Relaxed structures from a DFT study of an ordered monolayer of the thiol C18H38S (R-SH → RS* + H*, R = octadecyl, H* on a surface anion) on bare monoclinic HfO2(001)

They can include metastable forms, forms that only their symmetry keeps from distorting, and reference structures, such as a clean host or a free molecule. Many lattices were held, and may come from another functional. Learned potentials proposed many of the starting structures, and made any amorphous part.

A slab (36 C, 76 H, 24 Hf, 48 O and 2 S atoms), relaxed in rev-vdW-DF2 with the first 18 atoms held:
186
Lattice="-10.179 5.1842 0 -5.0895 -5.1842 0 0 0 54" pbc="T T F"
O -11.226 -1.498 1
O -6.136 -1.498 1
O -11.226 3.686 1
O -13.978 1.035 1.263
O -8.889 1.035 1.263
O -3.799 1.035 1.263
Hf -12.462 -0.235 1.895
Hf -7.373 -0.235 1.895
Hf -2.283 -0.235 1.895
Hf -4.983 -2.785 2.099
Hf -10.072 2.399 2.099
Hf -4.983 2.399 2.099
O -8.629 -1.515 2.667
O -3.539 -1.515 2.667
O -8.629 3.67 2.667
O -6.546 -3.885 2.998
O -11.635 1.299 2.998
O -6.546 1.299 2.998
O -11.341 -1.216 3.599
O -6.251 -1.209 3.58
O -11.326 3.955 3.567
O -4.212 -3.589 3.994
O -9.306 1.59 3.994
O -4.234 1.621 4.004
Hf -7.716 -2.364 4.463
Hf -2.606 -2.38 4.458
Hf -7.698 2.789 4.478
Hf -5.42 -4.973 4.813
Hf -10.514 0.223 4.84
Hf -5.45 0.244 4.83
O -3.826 -0.959 5.231
O -8.95 -1.015 5.314
O -8.938 4.144 5.309
O -6.989 -3.884 5.726
O -12.08 1.291 5.74
O -7.015 1.292 5.739
O -11.656 -1.357 6.233
O -1.474 -1.352 6.151
O -6.588 -1.336 6.157
O -4.643 -4.224 6.647
O -9.706 1.01 6.693
O -4.658 0.997 6.707
Hf -13.193 -0.234 7.098
Hf -8.104 -0.224 7.133
Hf -3.033 -0.234 7.053
Hf -5.888 -2.828 7.417
Hf -10.917 2.396 7.497
Hf -5.821 2.395 7.592
O -4.25 -1.66 7.776
O -9.314 -1.571 8.035
O -9.393 3.683 8.032
O -7.43 -3.905 8.352
O -7.283 1.18 8.41
O -12.441 1.259 8.35
O -6.906 -1.358 8.833
O -1.938 -1.275 8.759
O -12.136 -1.237 8.915
O -5.025 -3.639 9.264
O -10.073 1.633 9.384
O -5.005 1.666 9.483
Hf -3.497 -2.394 9.653
Hf -8.406 -2.478 9.873
Hf -8.672 3.005 9.93
Hf -1.181 0.197 9.972
Hf -6.162 0.107 10.051
Hf -11.428 0.331 10.09
O -4.509 -0.936 10.475
O -9.7 -0.918 10.652
O -10.008 4.175 10.775
O -7.589 1.467 10.934
O -12.557 1.737 10.902
O -7.533 -3.912 10.983
H -9.538 -0.854 11.62
H -7.511 1.594 11.903
S -12.327 -1.092 12.105
S -7.191 -1.114 12.082
H -5.519 -2.85 12.321
H -13.762 0.786 12.555
H -4.235 -0.792 12.735
C -5.932 -2.088 13.001
H -11.57 2.14 13.037
C -13.322 0.005 13.189
H -10.554 0.718 13.326
C -4.82 -1.203 13.574
H -9.043 4.573 13.607
H -3.871 1.402 13.728
H -6.49 -2.615 13.793
C -11.255 1.423 13.815
H -6.159 0.443 14.011
H -4.13 -1.862 14.139
C -12.468 0.623 14.301
H -11.178 4.152 14.398
C -5.286 -0.056 14.474
H -9.463 2.34 14.609
C -4.198 0.996 14.706
H -8.5 -1.444 14.869
H -13.133 1.284 14.891
C -10.51 2.166 14.928
H -12.125 -0.171 14.993
H -3.301 0.516 15.146
H -5.58 2.59 15.183
C -11.112 3.522 15.308
H -5.645 -0.449 15.442
H -5.297 -4.16 15.501
C -4.664 2.135 15.613
H -1.972 -1.782 15.67
C -8.707 -1.955 15.831
H -10.444 1.526 15.827
H -7.749 -2.418 16.144
H -7.986 0.743 16.097
H -9.194 4.077 16.124
C -10.264 4.233 16.367
C -5.416 -4.632 16.497
H -4.368 -2.047 16.52
H -10.113 -0.501 16.599
H -4.966 1.718 16.593
H -6.46 -4.435 16.804
C -9.128 -0.923 16.878
C -8.12 0.212 17.059
H -13.593 0.913 17.227
H -7.127 -0.219 17.303
H -7.415 2.898 17.331
H -10.416 3.748 17.351
C -4.452 -3.979 17.487
C -4.539 -2.456 17.535
H -3.447 0.115 17.569
H -5.566 -2.149 17.816
H -9.287 -1.431 17.848
H -9.511 1.628 17.928
C -8.507 1.214 18.146
H -2.51 -2.13 18.207
C -7.507 2.36 18.295
H -4.631 -4.389 18.5
C -3.537 -1.833 18.504
H -6.501 1.941 18.499
H -7.598 -2.94 18.629
C -3.62 -0.31 18.577
H -11.852 -0.145 18.617
H -4.649 -0.01 18.86
H -8.607 0.686 19.114
H -8.871 3.781 19.189
H -1.599 -0.011 19.288
C -7.873 3.351 19.4
H -3.691 -2.257 19.516
C -7.787 -3.362 19.636
C -11.95 -0.7 19.57
C -2.626 0.299 19.565
H -6.739 -0.802 19.699
H -10.948 -1.13 19.772
H -8.818 -3.056 19.902
H -11.233 1.971 19.902
H -5.773 -3.039 20.362
H -7.977 2.807 20.358
H -13.329 0.682 20.498
C -6.807 -2.748 20.635
H -2.807 -0.124 20.572
C -6.907 -1.226 20.708
C -12.318 0.272 20.691
H -5.877 1.338 20.705
C -11.329 1.424 20.86
H -7.944 -0.946 20.985
H -10.322 1.014 21.075
H -10.559 4.07 21.206
H -4.896 -0.864 21.426
H -6.986 -3.178 21.639
H -12.398 -0.286 21.645
H -2.535 -2.345 21.735
C -5.933 -0.58 21.693
C -6.05 0.945 21.725
H -7.09 1.221 21.983
C -11.72 2.406 21.965
C -10.707 3.535 22.164
H -9.722 3.099 22.422
H -4.776 -4.183 22.545
H -4.039 1.359 22.465
H -10.268 -2.471 22.671
H -6.108 -0.987 22.708
C -5.086 1.615 22.702
H -11.845 1.856 22.918
H -1.903 -0.189 22.966
C -0.935 -0.648 23.245
C -4.981 -4.74 23.474
H -5.281 1.291 23.737
H -14.205 0.012 23.815
H -5.311 -4.015 24.234
H -11.298 3.993 24.19
